Relaxed structures: Nb3WSeTe7

In Nb3WSeTe7, one Se atom in 4 was replaced by As or Sb. All runs used one cell of 48 atoms, in which the atoms and the lattice relaxed.

As substituting for Se in Nb3WSeTe7 (Cm), 1 in 4, relaxed in rVV10 (doubtful: the cells may differ in a second way, such as a distortion that only some of them made, so their differences needn't come from the stated change):
48
Lattice="3.6734 6.3672 -0.0089 -7.3509 0.0024 0.0089 -3.7079 -2.1408 27.5486" pbc="T T T"
Te 1.833 5.305 1.604
Te -3.667 2.129 1.719
Te -0.013 2.129 1.701
Te -1.84 5.294 1.701
Te -7.356 -0.001 4.929
Te -3.692 -0.001 4.934
Te -5.524 3.173 4.934
Te -1.85 3.178 5.046
Nb -1.84 0.951 6.827
Nb -5.529 1.054 6.825
Nb -3.774 4.3 6.827
Nb 0.078 4.291 6.822
Te -1.848 3.18 8.605
Te -7.349 0.004 8.737
Te -3.693 0.003 8.723
Te -5.522 3.17 8.723
Te -1.857 1.046 11.939
Te -3.701 4.238 11.939
Te -0.017 4.236 11.924
Te -5.534 1.051 12.06
Nb -3.607 2.164 13.834
Nb -0.106 2.171 13.83
Nb -1.85 5.192 13.83
Nb 1.811 5.292 13.816
Te -5.532 1.053 15.621
Te -1.855 1.04 15.723
Te -3.705 4.243 15.723
Te -0.008 4.242 15.728
Te -5.533 -1.078 19.014
Te -7.378 2.116 19.014
Te -3.692 2.115 19.009
Te -9.209 -1.07 19.053
W -7.353 0.001 20.837
W -3.71 0 20.833
W -5.533 3.157 20.833
W -1.858 3.174 20.828
As -9.204 -1.068 22.338
Se -5.53 -1.067 22.388
Se -7.367 2.114 22.388
Se -3.696 2.113 22.384
Te -7.395 -0.023 25.454
Te -3.708 -0.022 25.463
Te -5.551 3.17 25.463
Te -1.877 3.163 25.554
Nb -10.99 -2.099 27.376
Nb -7.458 -2.089 27.371
Nb -9.215 0.956 27.371
Nb -5.558 1.037 27.353

As substituting for Se in Nb3WSeTe7 (Cm), 1 in 4, relaxed in r2SCAN+rVV10 (doubtful: the cells may differ in a second way, such as a distortion that only some of them made, so their differences needn't come from the stated change):
48
Lattice="3.6203 6.2825 -0.01 -7.251 0.006 0.01 -3.6606 -2.1135 27.3774" pbc="T T T"
Te 1.805 5.234 1.564
Te -3.615 2.105 1.703
Te -0.014 2.103 1.67
Te -1.816 5.225 1.67
Te -7.255 0.004 4.904
Te -3.642 0.002 4.92
Te -5.45 3.134 4.92
Te -1.827 3.137 5.031
Nb -1.807 0.933 6.779
Nb -5.461 1.039 6.779
Nb 0.078 4.237 6.774
Nb -3.726 4.258 6.779
Te -1.825 3.139 8.524
Te -3.642 0.006 8.642
Te -5.447 3.131 8.642
Te -7.247 0.008 8.668
Te -1.836 1.029 11.882
Te -3.658 4.184 11.882
Te -0.023 4.179 11.85
Te -5.465 1.037 11.998
Nb -3.563 2.135 13.743
Nb -0.11 2.155 13.737
Nb -1.82 5.116 13.737
Nb 1.768 5.213 13.724
Te -5.463 1.038 15.497
Te -1.833 1.024 15.595
Te -3.661 4.189 15.595
Te -0.014 4.184 15.617
Te -5.462 -1.064 18.928
Te -7.283 2.091 18.928
Te -3.646 2.087 18.923
Te -9.087 -1.054 18.966
W -7.256 0.003 20.718
W -3.663 0 20.714
W -5.462 3.117 20.714
W -1.838 3.131 20.71
As -9.082 -1.051 22.184
Se -5.458 -1.051 22.238
Se -7.27 2.088 22.238
Se -3.651 2.084 22.235
Te -7.298 -0.021 25.304
Te -3.662 -0.021 25.326
Te -5.48 3.128 25.326
Te -1.858 3.12 25.426
Nb -10.835 -2.063 27.208
Nb -7.368 -2.042 27.203
Nb -9.083 0.928 27.203
Nb -5.496 1.019 27.182

Sb substituting for Se in Nb3WSeTe7 (Cm), 1 in 4, relaxed in rVV10 (doubtful: the cells may differ in a second way, such as a distortion that only some of them made, so their differences needn't come from the stated change):
48
Lattice="3.6843 6.3826 -0.0072 -7.3696 0.0007 0.0072 -3.7113 -2.1427 27.5606" pbc="T T T"
Te 1.842 5.319 1.62
Te -3.677 2.132 1.732
Te -0.007 2.132 1.722
Te -1.842 5.311 1.722
Te -7.373 -0.001 4.941
Te -3.7 -0.001 4.942
Te -5.536 3.18 4.942
Te -1.852 3.186 5.06
Nb -1.847 0.95 6.832
Nb -5.538 1.058 6.828
Nb -3.786 4.308 6.832
Nb 0.085 4.304 6.828
Te -1.85 3.187 8.605
Te -7.366 0.003 8.736
Te -3.702 0.002 8.728
Te -5.534 3.176 8.728
Te -1.858 1.051 11.934
Te -3.704 4.249 11.934
Te -0.012 4.248 11.927
Te -5.543 1.055 12.062
Nb -9.228 -1.072 13.823
Nb -3.607 2.173 13.829
Nb -0.107 2.175 13.826
Nb -1.855 5.203 13.826
Te -5.541 1.056 15.61
Te -1.856 1.041 15.717
Te -3.712 4.256 15.717
Te -0.001 4.255 15.717
Te -5.545 -1.085 18.967
Te -7.398 2.124 18.967
Te -3.694 2.123 18.963
Te -9.23 -1.073 19.125
W -7.303 0.039 20.804
W -3.784 0.039 20.801
W -5.544 3.086 20.801
W -1.86 3.182 20.796
Se -5.543 -1.074 22.372
Se -7.387 2.12 22.372
Se -3.699 2.12 22.369
Sb -9.227 -1.072 22.525
Te -7.4 -0.017 25.501
Te -3.711 -0.016 25.504
Te -5.555 3.177 25.504
Te -1.871 3.175 25.577
Nb -11.012 -2.102 27.401
Nb -7.466 -2.097 27.397
Nb -9.234 0.966 27.397
Nb -5.558 1.046 27.401

Sb substituting for Se in Nb3WSeTe7 (Cm), 1 in 4, relaxed in r2SCAN+rVV10 (doubtful: the cells may differ in a second way, such as a distortion that only some of them made, so their differences needn't come from the stated change):
48
Lattice="3.6299 6.2966 -0.0099 -7.268 0.0047 0.0099 -3.6691 -2.1184 27.3387" pbc="T T T"
Te 1.81 5.246 1.573
Te -3.626 2.107 1.709
Te -0.01 2.106 1.68
Te -1.82 5.24 1.68
Te -7.275 0 4.897
Te -3.653 0 4.916
Te -5.465 3.138 4.916
Te -1.834 3.142 5.028
Nb -1.811 0.931 6.77
Nb -5.48 1.037 6.768
Nb 0.077 4.245 6.765
Nb -3.738 4.267 6.77
Te -1.831 3.144 8.511
Te -3.654 0.004 8.63
Te -5.461 3.135 8.63
Te -7.267 0.005 8.659
Te -0.021 4.189 11.833
Te -1.839 1.033 11.857
Te -3.663 4.192 11.857
Te -5.475 1.04 11.98
Nb -3.565 2.143 13.718
Nb -0.112 2.156 13.713
Nb -1.826 5.126 13.713
Nb 1.781 5.229 13.695
Te -5.472 1.041 15.467
Te -1.836 1.025 15.57
Te -3.668 4.199 15.57
Te -0.008 4.196 15.583
Te -3.649 2.094 18.846
Te -5.473 -1.072 18.851
Te -7.303 2.097 18.851
Te -9.107 -1.057 19.008
W -1.841 3.138 20.644
W -7.207 0.04 20.654
W -3.736 0.037 20.65
W -5.474 3.048 20.65
Se -5.469 -1.057 22.189
Se -7.288 2.094 22.189
Se -3.656 2.09 22.185
Sb -9.102 -1.054 22.344
Te -7.315 -0.022 25.29
Te -3.67 -0.021 25.308
Te -5.491 3.134 25.308
Te -1.86 3.127 25.389
Nb -10.864 -2.072 27.176
Nb -7.382 -2.052 27.172
Nb -9.106 0.935 27.172
Nb -5.504 1.023 27.165
